Relaxed structures from a DFT study of these cases:
- a single Rh adatom on bare monoclinic HfO2(-111)
- a 2-atom Rh cluster on bare monoclinic HfO2(-111)
- a 3-atom Rh cluster on bare monoclinic HfO2(-111)
- a 4-atom Rh cluster on bare monoclinic HfO2(-111)
- a 5-atom Rh cluster on bare monoclinic HfO2(-111)
- a 6-atom Rh cluster on bare monoclinic HfO2(-111)

They can include metastable forms and reference structures, such as a clean host or a free molecule. Learned potentials proposed many of the starting structures, and made any amorphous part.

A slab (Hf36O72Rh3, net moment 5 μB), relaxed in rev-vdW-DF2 with the first 36 atoms held:
111
Lattice="11.8704 0 0 -4.9449 11.0328 0 0 0 27.3" pbc="T T F"
O 7.924 3.174 2
O 2.319 6.852 2
O -3.286 10.529 2
O 10.59 0.416 2.448
O 4.985 4.093 2.448
O -0.62 7.771 2.448
O 4.385 0.5 2.553
O -1.22 4.177 2.553
O 5.045 7.855 2.553
O 8.164 0.628 2.949
Hf 9.442 2.306 2.904
O 2.559 4.306 2.949
Hf 3.837 5.984 2.904
O -3.046 7.983 2.949
Hf -1.768 9.662 2.904
O 1.771 1.988 3.136
O 8.036 5.665 3.136
O 2.431 9.343 3.136
Hf 3.79 2.556 3.16
Hf -1.815 6.234 3.16
Hf 4.451 9.911 3.16
Hf 6.25 0.095 3.445
Hf 0.579 0.316 3.425
Hf 0.645 3.772 3.445
Hf 6.844 3.994 3.425
Hf 6.91 7.45 3.445
Hf 1.239 7.671 3.425
O 5.826 2.098 3.943
O 0.221 5.776 3.943
O 6.486 9.454 3.943
O -0.571 2.208 4.154
O 5.695 5.886 4.154
O 0.09 9.564 4.154
O 8.513 3.06 4.492
O 2.908 6.738 4.492
O -2.697 10.416 4.492
O 3.733 2.9 5.147
O -1.88 6.58 5.135
O 4.396 10.245 5.147
O 6.644 0.181 5.509
O 1.031 3.836 5.512
O 7.297 7.546 5.509
O 0.236 0.267 5.746
O 0.882 7.626 5.747
O 6.488 3.938 5.752
Hf 5.482 2.022 6.044
Hf 6.146 9.376 6.047
Hf -0.121 5.704 6.06
O 4.206 0.427 6.183
O -1.39 4.095 6.233
O 4.873 7.785 6.226
Hf -0.286 2.239 6.299
Hf 5.987 5.929 6.31
Hf 0.377 9.599 6.301
Hf 8.525 3.535 6.511
Hf 2.92 7.189 6.518
Hf -2.673 10.895 6.513
O 9.627 1.668 6.566
O 4.055 5.34 6.604
O -1.561 9.038 6.631
Hf 8.375 0.079 6.762
Hf 2.766 3.766 6.78
Hf -2.837 7.425 6.771
O 1.757 1.841 7.113
O 8.014 5.516 7.074
O 2.432 9.181 7.072
O 7.207 1.906 7.32
O 1.628 5.591 7.258
O -3.991 9.285 7.319
O -1.161 6.524 7.64
O 4.526 2.848 7.69
O 5.209 10.271 7.68
O 6.003 6.407 8.345
O 0.447 10.179 8.313
O -0.316 2.581 8.354
O 8.817 3.548 8.635
O 3.269 7.258 8.682
O -2.371 10.945 8.66
O 2.449 3.693 8.881
O -3.186 7.359 8.896
O 3.103 11.028 8.873
O 0.761 7.516 9.231
Hf 2.14 9.109 9.325
Hf 1.432 1.803 9.391
Hf 7.598 1.983 9.38
Hf 7.636 5.468 9.413
Hf 2.004 5.711 9.434
Hf -3.592 9.381 9.378
O -0.002 5.091 9.577
Hf 4.483 3.173 9.668
O 6.492 3.762 9.696
Hf -1.19 6.884 9.662
Hf 5.154 10.608 9.661
O 0.259 0.155 9.81
Hf -1.29 3.461 9.88
O 6.372 8.853 9.871
Hf -0.533 10.784 9.92
O 5.731 1.416 9.999
Hf 5.073 7.2 9.963
O 9.462 1.615 10.31
O 4.053 5.194 10.256
O -1.753 8.979 10.282
O 3.267 1.653 10.399
O -2.365 5.306 10.396
O 3.969 9.104 10.381
O 0.372 2.787 10.888
O 6.609 6.305 10.862
O 0.934 9.734 10.859
Rh 1.097 7.519 11.413
Rh 0.96 4.761 11.655
Rh 3.062 5.894 12.029

A slab (Hf36O72Rh3, net moment 3 μB), relaxed in PBEsol with the first 36 atoms held:
111
Lattice="11.8704 0 0 -4.9449 11.0328 0 0 0 27.3" pbc="T T F"
O 7.924 3.174 2
O 2.319 6.852 2
O -3.286 10.529 2
O 10.59 0.416 2.448
O 4.985 4.093 2.448
O -0.62 7.771 2.448
O 4.385 0.5 2.553
O -1.22 4.177 2.553
O 5.045 7.855 2.553
O 8.164 0.628 2.949
Hf 9.442 2.306 2.904
O 2.559 4.306 2.949
Hf 3.837 5.984 2.904
O -3.046 7.983 2.949
Hf -1.768 9.662 2.904
O 1.771 1.988 3.136
O 8.036 5.665 3.136
O 2.431 9.343 3.136
Hf 3.79 2.556 3.16
Hf -1.815 6.234 3.16
Hf 4.451 9.911 3.16
Hf 6.25 0.095 3.445
Hf 0.579 0.316 3.425
Hf 0.645 3.772 3.445
Hf 6.844 3.994 3.425
Hf 6.91 7.45 3.445
Hf 1.239 7.671 3.425
O 5.826 2.098 3.943
O 0.221 5.776 3.943
O 6.486 9.454 3.943
O -0.571 2.208 4.154
O 5.695 5.886 4.154
O 0.09 9.564 4.154
O 8.513 3.06 4.492
O 2.908 6.738 4.492
O -2.697 10.416 4.492
O 3.738 2.888 5.133
O -1.869 6.575 5.132
O 4.39 10.252 5.121
O 6.634 0.188 5.494
O 1.033 3.857 5.494
O 7.291 7.515 5.501
O 0.226 0.272 5.726
O 6.502 3.947 5.726
O 0.888 7.613 5.732
Hf 5.485 2.016 6.026
Hf -0.125 5.696 6.026
Hf 6.144 9.381 6.046
O 4.215 0.431 6.198
O -1.399 4.108 6.168
O 4.879 7.772 6.229
Hf -0.287 2.244 6.273
Hf 5.98 5.917 6.282
Hf 0.384 9.603 6.271
Hf 8.536 3.547 6.49
O 4.021 5.347 6.543
Hf 2.925 7.209 6.492
Hf -2.681 10.873 6.492
O 9.647 1.692 6.601
O -1.544 9.025 6.584
Hf 8.379 0.081 6.744
Hf 2.773 3.763 6.735
Hf -2.835 7.45 6.746
O 1.769 1.832 7.037
O 2.413 9.191 7.041
O 8.022 5.524 7.079
O -3.957 9.276 7.225
O 7.224 1.937 7.279
O 1.605 5.578 7.285
O 4.538 2.909 7.644
O -1.086 6.54 7.65
O 5.111 10.234 7.594
O -0.207 2.829 8.271
O 5.939 6.232 8.323
O 0.421 10.11 8.277
O 8.834 3.598 8.623
O 3.192 7.22 8.604
O -2.345 10.954 8.634
O 2.442 3.666 8.836
O -3.171 7.362 8.83
O 8.022 0.009 8.851
O 0.121 0.151 9.181
Hf 1.494 1.753 9.256
Hf 7.609 2.031 9.326
Hf 7.692 5.482 9.341
Hf 1.98 5.655 9.334
Hf 2.049 9.127 9.328
O 6.268 8.749 9.42
Hf -3.547 9.373 9.372
Hf 4.493 3.231 9.613
Hf -1.136 6.892 9.615
O 0.875 7.437 9.617
Hf 5.069 10.565 9.618
O 5.71 1.494 9.829
O 6.518 3.829 9.766
Hf 4.971 7.12 9.845
Hf -1.205 3.435 9.85
Hf -0.511 10.829 9.875
O 0.123 5.089 9.956
O -1.609 8.918 10.123
O 9.443 1.645 10.206
O 3.853 5.284 10.247
O 3.306 1.716 10.315
O -2.331 5.348 10.318
O 3.901 8.984 10.298
O 0.242 2.31 10.788
O 6.668 6.508 10.814
O 1.006 9.951 10.771
Rh 0.28 0.165 11.263
Rh 6.843 8.634 11.395
Rh -4.465 9.975 13.31

A slab (Hf36O72Rh3, net moment 3 μB), relaxed in rev-vdW-DF2 with the first 36 atoms held:
111
Lattice="11.8704 0 0 -4.9449 11.0328 0 0 0 27.3" pbc="T T F"
O 7.924 3.174 2
O 2.319 6.852 2
O -3.286 10.529 2
O 10.59 0.416 2.448
O 4.985 4.093 2.448
O -0.62 7.771 2.448
O 4.385 0.5 2.553
O -1.22 4.177 2.553
O 5.045 7.855 2.553
O 8.164 0.628 2.949
Hf 9.442 2.306 2.904
O 2.559 4.306 2.949
Hf 3.837 5.984 2.904
O -3.046 7.983 2.949
Hf -1.768 9.662 2.904
O 1.771 1.988 3.136
O 8.036 5.665 3.136
O 2.431 9.343 3.136
Hf 3.79 2.556 3.16
Hf -1.815 6.234 3.16
Hf 4.451 9.911 3.16
Hf 6.25 0.095 3.445
Hf 0.579 0.316 3.425
Hf 0.645 3.772 3.445
Hf 6.844 3.994 3.425
Hf 6.91 7.45 3.445
Hf 1.239 7.671 3.425
O 5.826 2.098 3.943
O 0.221 5.776 3.943
O 6.486 9.454 3.943
O -0.571 2.208 4.154
O 5.695 5.886 4.154
O 0.09 9.564 4.154
O 8.513 3.06 4.492
O 2.908 6.738 4.492
O -2.697 10.416 4.492
O 3.734 2.889 5.147
O -1.871 6.579 5.147
O 4.387 10.255 5.136
O 6.639 0.19 5.508
O 1.038 3.858 5.508
O 7.296 7.518 5.514
O 0.223 0.271 5.747
O 6.498 3.944 5.746
O 0.884 7.612 5.753
Hf 5.486 2.02 6.048
Hf -0.125 5.7 6.048
Hf 6.144 9.384 6.067
O 4.212 0.43 6.221
O -1.401 4.107 6.186
O 4.877 7.771 6.246
Hf -0.287 2.246 6.298
Hf 5.98 5.917 6.306
Hf 0.384 9.604 6.298
Hf 8.534 3.542 6.512
Hf 2.923 7.205 6.514
Hf -2.683 10.868 6.514
O 9.647 1.686 6.625
O 4.021 5.342 6.562
O -1.547 9.02 6.608
Hf 8.378 0.072 6.772
Hf 2.772 3.755 6.763
Hf -2.838 7.441 6.776
O 1.768 1.829 7.069
O 8.022 5.521 7.103
O 2.414 9.189 7.071
O 7.218 1.931 7.318
O 1.599 5.574 7.324
O -3.967 9.271 7.267
O 5.114 10.221 7.638
O 4.541 2.902 7.688
O -1.084 6.529 7.694
O -0.217 2.822 8.315
O 0.412 10.097 8.324
O 5.934 6.228 8.364
O 3.204 7.217 8.639
O 8.836 3.595 8.659
O -2.342 10.95 8.672
O 8.022 0.003 8.895
O 2.442 3.662 8.88
O -3.173 7.356 8.877
O 0.116 0.151 9.248
Hf 1.489 1.752 9.31
Hf 7.606 2.025 9.378
Hf 7.69 5.476 9.396
Hf 1.979 5.652 9.387
Hf 2.05 9.127 9.386
Hf -3.554 9.368 9.428
O 6.268 8.745 9.503
Hf 4.488 3.226 9.673
Hf -1.139 6.887 9.675
O 0.875 7.438 9.67
Hf 5.068 10.562 9.677
O 6.516 3.822 9.827
O 5.705 1.482 9.877
Hf -1.209 3.433 9.916
Hf 4.969 7.111 9.908
Hf -0.52 10.821 9.941
O 0.122 5.086 10.016
O -1.615 8.911 10.199
O 9.436 1.64 10.281
O 3.845 5.281 10.323
O 3.297 1.712 10.393
O -2.339 5.341 10.397
O 3.896 8.978 10.378
O 1.011 9.95 10.841
O 0.252 2.325 10.857
O 6.665 6.477 10.88
Rh 0.307 0.153 11.359
Rh 6.875 8.619 11.5
Rh -4.376 9.973 13.425

A slab (Hf36O72Rh4, net moment 4 μB), relaxed in r2SCAN+rVV10 with the first 36 atoms held:
112
Lattice="11.8704 0 0 -4.9449 11.0328 0 0 0 27.3" pbc="T T F"
O 7.924 3.174 2
O 2.319 6.852 2
O -3.286 10.529 2
O 10.59 0.416 2.448
O 4.985 4.093 2.448
O -0.62 7.771 2.448
O 4.385 0.5 2.553
O -1.22 4.177 2.553
O 5.045 7.855 2.553
O 8.164 0.628 2.949
Hf 9.442 2.306 2.904
O 2.559 4.306 2.949
Hf 3.837 5.984 2.904
O -3.046 7.983 2.949
Hf -1.768 9.662 2.904
O 1.771 1.988 3.136
O 8.036 5.665 3.136
O 2.431 9.343 3.136
Hf 3.79 2.556 3.16
Hf -1.815 6.234 3.16
Hf 4.451 9.911 3.16
Hf 6.25 0.095 3.445
Hf 0.579 0.316 3.425
Hf 0.645 3.772 3.445
Hf 6.844 3.994 3.425
Hf 6.91 7.45 3.445
Hf 1.239 7.671 3.425
O 5.826 2.098 3.943
O 0.221 5.776 3.943
O 6.486 9.454 3.943
O -0.571 2.208 4.154
O 5.695 5.886 4.154
O 0.09 9.564 4.154
O 8.513 3.06 4.492
O 2.908 6.738 4.492
O -2.697 10.416 4.492
O 3.717 2.891 5.114
O -1.87 6.555 5.137
O 4.403 10.254 5.133
O 6.631 0.145 5.501
O 1.022 3.865 5.493
O 7.302 7.529 5.503
O 0.232 0.262 5.734
O 6.496 3.956 5.725
O 0.899 7.62 5.731
Hf -0.119 5.696 6.033
Hf 6.147 9.384 6.034
Hf 5.483 2.031 6.059
O -1.381 4.108 6.25
O 4.878 7.791 6.187
O 4.228 0.417 6.258
Hf -0.273 2.244 6.28
Hf 5.976 5.914 6.273
Hf 0.371 9.587 6.281
Hf 8.534 3.503 6.504
Hf 2.942 7.216 6.477
O -1.591 9.025 6.524
Hf -2.673 10.896 6.495
O 9.671 1.663 6.563
O 4.032 5.382 6.573
Hf 8.376 0.106 6.74
Hf 2.773 3.755 6.739
Hf -2.831 7.442 6.735
O 1.753 1.842 7.054
O 8.041 5.495 7.063
O 2.438 9.195 7.069
O 7.26 1.923 7.2
O 1.619 5.605 7.291
O -3.99 9.275 7.292
O 4.464 2.956 7.555
O -1.059 6.607 7.647
O 5.188 10.228 7.658
O -0.276 2.683 8.309
O 6.044 6.458 8.284
O 0.341 9.824 8.327
O 3.223 7.267 8.619
O -2.377 10.914 8.619
O 8.809 3.524 8.67
O 8.042 0.003 8.827
O -3.172 7.345 8.831
O 2.417 3.662 8.874
O 5.517 1.37 9.193
Hf 7.746 5.416 9.258
Hf 1.998 5.688 9.337
Hf 2.119 9.092 9.268
Hf -3.595 9.34 9.343
Hf 1.37 1.783 9.379
Hf 7.491 1.958 9.427
O 6.39 3.823 9.363
Hf 4.421 3.216 9.62
Hf -1.114 6.925 9.616
Hf 5.145 10.552 9.627
O 0.232 0.082 9.655
O 0.086 5.152 9.797
O 0.931 7.477 9.786
Hf -0.576 10.858 9.817
Hf -1.213 3.482 9.883
Hf 5.08 7.12 9.867
O 6.387 8.78 9.911
O 3.856 5.329 10.219
O -1.738 8.947 10.245
O 9.597 1.523 10.265
O -2.315 5.398 10.303
O 3.937 9.016 10.325
O 3.219 1.6 10.422
O 0.323 2.628 10.801
O 6.578 6.117 10.814
O 1.081 10.096 10.804
Rh 6.607 4.093 11.671
Rh 6.721 0.672 11.795
Rh 8.396 2.431 11.906
Rh 4.963 2.305 11.991

A slab (Hf36O72Rh4, net moment 4 μB), relaxed in r2SCAN+rVV10 with the first 36 atoms held:
112
Lattice="11.8704 0 0 -4.9449 11.0328 0 0 0 27.3" pbc="T T F"
O 7.924 3.174 2
O 2.319 6.852 2
O -3.286 10.529 2
O 10.59 0.416 2.448
O 4.985 4.093 2.448
O -0.62 7.771 2.448
O 4.385 0.5 2.553
O -1.22 4.177 2.553
O 5.045 7.855 2.553
O 8.164 0.628 2.949
Hf 9.442 2.306 2.904
O 2.559 4.306 2.949
Hf 3.837 5.984 2.904
O -3.046 7.983 2.949
Hf -1.768 9.662 2.904
O 1.771 1.988 3.136
O 8.036 5.665 3.136
O 2.431 9.343 3.136
Hf 3.79 2.556 3.16
Hf -1.815 6.234 3.16
Hf 4.451 9.911 3.16
Hf 6.25 0.095 3.445
Hf 0.579 0.316 3.425
Hf 0.645 3.772 3.445
Hf 6.844 3.994 3.425
Hf 6.91 7.45 3.445
Hf 1.239 7.671 3.425
O 5.826 2.098 3.943
O 0.221 5.776 3.943
O 6.486 9.454 3.943
O -0.571 2.208 4.154
O 5.695 5.886 4.154
O 0.09 9.564 4.154
O 8.513 3.06 4.492
O 2.908 6.738 4.492
O -2.697 10.416 4.492
O 3.741 2.896 5.135
O -1.863 6.582 5.133
O 4.391 10.272 5.117
O 6.641 0.19 5.5
O 1.036 3.859 5.499
O 7.295 7.506 5.496
O 0.224 0.282 5.724
O 6.504 3.948 5.732
O 0.891 7.621 5.735
Hf 5.49 2.021 6.032
Hf -0.12 5.707 6.032
Hf 6.141 9.387 6.05
O 4.219 0.437 6.192
O -1.395 4.112 6.17
O 4.877 7.771 6.191
Hf -0.286 2.243 6.283
Hf 5.978 5.92 6.271
Hf 0.383 9.609 6.281
Hf 8.544 3.547 6.489
Hf 2.932 7.223 6.49
Hf -2.678 10.884 6.487
O 9.654 1.69 6.631
O 4.026 5.351 6.56
O -1.541 9.029 6.587
Hf 2.771 3.765 6.737
Hf -2.834 7.459 6.739
Hf 8.39 0.067 6.754
O 1.767 1.842 7.052
O 8.031 5.527 7.076
O 2.412 9.2 7.056
O -3.957 9.279 7.192
O 7.226 1.94 7.293
O 1.609 5.595 7.287
O 5.087 10.169 7.601
O 4.531 2.902 7.651
O -1.082 6.546 7.659
O -0.203 2.855 8.286
O 5.972 6.305 8.303
O 0.416 10.11 8.295
O 8.84 3.619 8.625
O 3.223 7.236 8.603
O -2.322 10.948 8.607
O 2.436 3.68 8.841
O -3.15 7.403 8.834
O 8.057 0.032 8.884
O 0.13 0.182 9.112
Hf 1.455 1.735 9.266
Hf 7.609 2.042 9.333
Hf 7.699 5.487 9.312
Hf 1.995 5.676 9.332
Hf 2.065 9.163 9.355
Hf -3.603 9.42 9.35
O 6.304 8.787 9.538
Hf 4.479 3.249 9.616
Hf -1.122 6.922 9.623
O 0.891 7.473 9.61
O 6.509 3.845 9.701
Hf 5.134 10.643 9.653
O 5.708 1.514 9.847
Hf -1.204 3.5 9.849
Hf 4.995 7.161 9.827
Hf -0.524 10.858 9.894
O 0.122 5.145 9.952
O 9.475 1.705 10.234
O 3.869 5.302 10.238
O -1.621 8.943 10.247
O 3.284 1.724 10.326
O -2.332 5.382 10.321
O 3.91 8.979 10.348
O 0.298 2.459 10.825
O 6.639 6.415 10.821
O 1.015 9.989 10.789
Rh 7.174 8.352 11.6
Rh -3.013 10.195 11.803
Rh 0.196 0.728 12.039
Rh 5.562 10.042 12.208

A slab (Hf36O72Rh4, net moment 2 μB), relaxed in r2SCAN+rVV10 with the first 36 atoms held:
112
Lattice="11.8704 0 0 -4.9449 11.0328 0 0 0 27.3" pbc="T T F"
O 7.924 3.174 2
O 2.319 6.852 2
O -3.286 10.529 2
O 10.59 0.416 2.448
O 4.985 4.093 2.448
O -0.62 7.771 2.448
O 4.385 0.5 2.553
O -1.22 4.177 2.553
O 5.045 7.855 2.553
O 8.164 0.628 2.949
Hf 9.442 2.306 2.904
O 2.559 4.306 2.949
Hf 3.837 5.984 2.904
O -3.046 7.983 2.949
Hf -1.768 9.662 2.904
O 1.771 1.988 3.136
O 8.036 5.665 3.136
O 2.431 9.343 3.136
Hf 3.79 2.556 3.16
Hf -1.815 6.234 3.16
Hf 4.451 9.911 3.16
Hf 6.25 0.095 3.445
Hf 0.579 0.316 3.425
Hf 0.645 3.772 3.445
Hf 6.844 3.994 3.425
Hf 6.91 7.45 3.445
Hf 1.239 7.671 3.425
O 5.826 2.098 3.943
O 0.221 5.776 3.943
O 6.486 9.454 3.943
O -0.571 2.208 4.154
O 5.695 5.886 4.154
O 0.09 9.564 4.154
O 8.513 3.06 4.492
O 2.908 6.738 4.492
O -2.697 10.416 4.492
O 3.734 2.883 5.139
O -1.86 6.573 5.135
O 4.378 10.257 5.104
O 6.624 0.192 5.491
O 1.038 3.855 5.505
O 7.294 7.494 5.497
O 0.227 0.282 5.722
O 6.505 3.948 5.73
O 0.893 7.615 5.736
Hf 5.481 2.024 6.033
Hf -0.115 5.706 6.038
Hf 6.145 9.384 6.047
O 4.223 0.432 6.232
O -1.388 4.113 6.178
O 4.886 7.77 6.231
Hf -0.286 2.239 6.282
Hf 5.978 5.913 6.281
Hf 0.386 9.6 6.279
Hf 8.549 3.545 6.48
O 4.018 5.349 6.545
Hf 2.934 7.218 6.496
Hf -2.677 10.865 6.501
O 9.644 1.706 6.603
O -1.534 9.018 6.57
Hf 8.367 0.084 6.722
Hf 2.771 3.763 6.747
Hf -2.829 7.458 6.739
O 2.416 9.199 7.044
O 1.774 1.825 7.065
O 8.044 5.521 7.079
O -3.944 9.27 7.175
O 7.221 1.943 7.288
O 1.619 5.598 7.302
O 5.085 10.27 7.527
O 4.543 2.928 7.653
O -1.071 6.55 7.667
O -0.208 2.822 8.295
O 5.954 6.175 8.328
O 0.405 10.048 8.307
O 8.836 3.606 8.628
O 3.237 7.255 8.629
O -2.363 10.887 8.645
O 2.432 3.663 8.848
O -3.158 7.381 8.83
O 8.034 0.008 8.857
O 0.123 0.154 9.121
O 6.184 8.758 9.21
Hf 1.46 1.706 9.265
Hf 7.602 2.026 9.332
Hf 7.723 5.444 9.286
Hf 2.014 5.666 9.352
Hf 2.059 9.151 9.371
Hf -3.712 9.354 9.385
Hf 4.481 3.24 9.623
Hf -1.114 6.902 9.635
O 0.9 7.451 9.638
Hf 5.118 10.62 9.557
O 5.696 1.486 9.809
O 6.529 3.821 9.772
Hf 5.042 7.2 9.814
Hf -1.191 3.462 9.865
Hf -0.54 10.829 9.883
O 0.137 5.111 9.96
O 9.466 1.668 10.214
O 3.877 5.279 10.242
O 3.284 1.699 10.319
O -2.318 5.357 10.324
O -1.619 8.905 10.287
O 3.927 9.005 10.417
O 0.278 2.37 10.838
O 6.714 6.484 10.813
O 1.009 9.982 10.795
Rh 7.288 8.206 11.778
Rh -2.967 9.993 11.841
Rh 0.247 0.558 12.013
Rh 5.588 9.86 12.048

A slab (Hf36O72Rh4, net moment 2 μB), relaxed in r2SCAN+rVV10 with the first 36 atoms held:
112
Lattice="11.8704 0 0 -4.9449 11.0328 0 0 0 27.3" pbc="T T F"
O 7.924 3.174 2
O 2.319 6.852 2
O -3.286 10.529 2
O 10.59 0.416 2.448
O 4.985 4.093 2.448
O -0.62 7.771 2.448
O 4.385 0.5 2.553
O -1.22 4.177 2.553
O 5.045 7.855 2.553
O 8.164 0.628 2.949
Hf 9.442 2.306 2.904
O 2.559 4.306 2.949
Hf 3.837 5.984 2.904
O -3.046 7.983 2.949
Hf -1.768 9.662 2.904
O 1.771 1.988 3.136
O 8.036 5.665 3.136
O 2.431 9.343 3.136
Hf 3.79 2.556 3.16
Hf -1.815 6.234 3.16
Hf 4.451 9.911 3.16
Hf 6.25 0.095 3.445
Hf 0.579 0.316 3.425
Hf 0.645 3.772 3.445
Hf 6.844 3.994 3.425
Hf 6.91 7.45 3.445
Hf 1.239 7.671 3.425
O 5.826 2.098 3.943
O 0.221 5.776 3.943
O 6.486 9.454 3.943
O -0.571 2.208 4.154
O 5.695 5.886 4.154
O 0.09 9.564 4.154
O 8.513 3.06 4.492
O 2.908 6.738 4.492
O -2.697 10.416 4.492
O 3.731 2.904 5.12
O -1.863 6.567 5.131
O 4.397 10.259 5.135
O 6.635 0.156 5.5
O 1.031 3.865 5.497
O 7.301 7.536 5.494
O 0.226 0.263 5.736
O 6.489 3.952 5.73
O 0.9 7.626 5.731
Hf 5.487 2.027 6.044
Hf -0.114 5.698 6.031
Hf 6.143 9.381 6.029
O 4.222 0.421 6.218
O -1.386 4.111 6.212
O 4.87 7.788 6.164
Hf -0.281 2.248 6.289
Hf 5.977 5.92 6.276
Hf 0.376 9.592 6.277
Hf 8.534 3.517 6.492
Hf 2.94 7.229 6.498
O -1.581 9.03 6.545
Hf -2.676 10.9 6.492
O 9.66 1.667 6.586
O 4.046 5.364 6.609
Hf 2.771 3.753 6.74
Hf -2.83 7.447 6.725
Hf 8.37 0.092 6.754
O 1.754 1.844 7.045
O 8.044 5.51 7.036
O 2.426 9.204 7.085
O 7.242 1.921 7.219
O 1.622 5.613 7.285
O -3.999 9.27 7.282
O 4.447 2.858 7.604
O -1.06 6.598 7.64
O 5.18 10.214 7.657
O -0.257 2.722 8.305
O 6.07 6.523 8.267
O 0.348 9.938 8.313
O 8.861 3.582 8.635
O 3.247 7.259 8.626
O -2.402 10.905 8.601
O -3.157 7.359 8.823
O 8.05 0.032 8.858
O 2.423 3.686 8.857
O 6.371 3.874 9.19
Hf 7.768 5.449 9.249
Hf 2.015 5.704 9.332
Hf -3.612 9.343 9.33
Hf 1.374 1.792 9.364
Hf 7.615 2.04 9.386
Hf 2.08 9.178 9.373
O 5.619 1.417 9.518
O 0.231 0.087 9.649
Hf 4.412 3.217 9.611
Hf -1.099 6.93 9.606
Hf 5.148 10.542 9.621
O 0.109 5.177 9.811
O 0.928 7.505 9.75
Hf -0.622 10.801 9.833
Hf -1.195 3.511 9.911
Hf 5.075 7.117 9.854
O 6.392 8.775 9.935
O 9.674 1.535 10.177
O 3.867 5.303 10.221
O -1.743 8.969 10.242
O 3.253 1.631 10.332
O -2.292 5.428 10.301
O 3.938 9.018 10.333
O 0.35 2.637 10.801
O 6.556 6.054 10.792
O 1.02 10.14 10.814
Rh 6.571 3.911 11.333
Rh 6.146 1.401 11.617
Rh 8.523 2.294 11.857
Rh 6.772 2.771 13.489

A slab (Hf36O72Rh4, net moment 2 μB), relaxed in PBEsol with the first 36 atoms held:
112
Lattice="11.8704 0 0 -4.9449 11.0328 0 0 0 27.3" pbc="T T F"
O 7.924 3.174 2
O 2.319 6.852 2
O -3.286 10.529 2
O 10.59 0.416 2.448
O 4.985 4.093 2.448
O -0.62 7.771 2.448
O 4.385 0.5 2.553
O -1.22 4.177 2.553
O 5.045 7.855 2.553
O 8.164 0.628 2.949
Hf 9.442 2.306 2.904
O 2.559 4.306 2.949
Hf 3.837 5.984 2.904
O -3.046 7.983 2.949
Hf -1.768 9.662 2.904
O 1.771 1.988 3.136
O 8.036 5.665 3.136
O 2.431 9.343 3.136
Hf 3.79 2.556 3.16
Hf -1.815 6.234 3.16
Hf 4.451 9.911 3.16
Hf 6.25 0.095 3.445
Hf 0.579 0.316 3.425
Hf 0.645 3.772 3.445
Hf 6.844 3.994 3.425
Hf 6.91 7.45 3.445
Hf 1.239 7.671 3.425
O 5.826 2.098 3.943
O 0.221 5.776 3.943
O 6.486 9.454 3.943
O -0.571 2.208 4.154
O 5.695 5.886 4.154
O 0.09 9.564 4.154
O 8.513 3.06 4.492
O 2.908 6.738 4.492
O -2.697 10.416 4.492
O 3.736 2.891 5.136
O -1.864 6.574 5.132
O 4.387 10.27 5.114
O 6.638 0.192 5.498
O 1.033 3.859 5.5
O 7.291 7.502 5.493
O 0.224 0.283 5.718
O 6.506 3.948 5.726
O 0.891 7.618 5.732
Hf 5.484 2.017 6.025
Hf -0.12 5.701 6.028
Hf 6.136 9.382 6.042
O 4.215 0.435 6.192
O -1.396 4.108 6.178
O 4.872 7.766 6.185
Hf -0.284 2.244 6.286
Hf 5.978 5.92 6.271
Hf 0.385 9.611 6.277
Hf 8.539 3.544 6.484
Hf 2.927 7.218 6.489
Hf -2.687 10.882 6.486
O 9.653 1.693 6.633
O 4.025 5.351 6.562
O -1.539 9.028 6.579
Hf 2.77 3.764 6.746
Hf -2.832 7.461 6.735
Hf 8.389 0.069 6.755
O 1.764 1.841 7.058
O 8.025 5.525 7.079
O 2.407 9.198 7.053
O -3.954 9.272 7.171
O 7.224 1.945 7.287
O 1.612 5.589 7.289
O 4.528 2.901 7.648
O 5.078 10.164 7.588
O -1.081 6.543 7.654
O -0.205 2.85 8.298
O 5.97 6.306 8.307
O 0.421 10.123 8.288
O 8.836 3.627 8.626
O 3.22 7.237 8.603
O -2.321 10.94 8.603
O 2.433 3.669 8.85
O -3.147 7.399 8.827
O 8.054 0.039 8.878
O 0.128 0.173 9.042
Hf 1.449 1.706 9.27
Hf 7.601 2.049 9.325
Hf 7.702 5.488 9.3
Hf 1.997 5.67 9.332
Hf 2.064 9.162 9.346
Hf -3.6 9.41 9.34
O 6.289 8.787 9.506
Hf 4.474 3.242 9.611
Hf -1.115 6.918 9.617
O 0.895 7.464 9.609
Hf 5.139 10.668 9.64
O 6.504 3.856 9.707
Hf -1.222 3.503 9.844
Hf 4.982 7.17 9.82
O 5.708 1.52 9.859
Hf -0.525 10.85 9.889
O 0.127 5.134 9.967
O 9.462 1.718 10.222
O 3.873 5.302 10.229
O -1.597 8.93 10.237
O 3.283 1.708 10.314
O -2.328 5.378 10.307
O 3.907 8.988 10.339
O 6.667 6.457 10.832
O 1.023 9.993 10.778
O 0.26 2.418 10.854
Rh 7.069 8.371 11.562
Rh -3.084 10.087 11.752
Rh 0.197 0.715 11.942
Rh 5.521 10.061 12.135
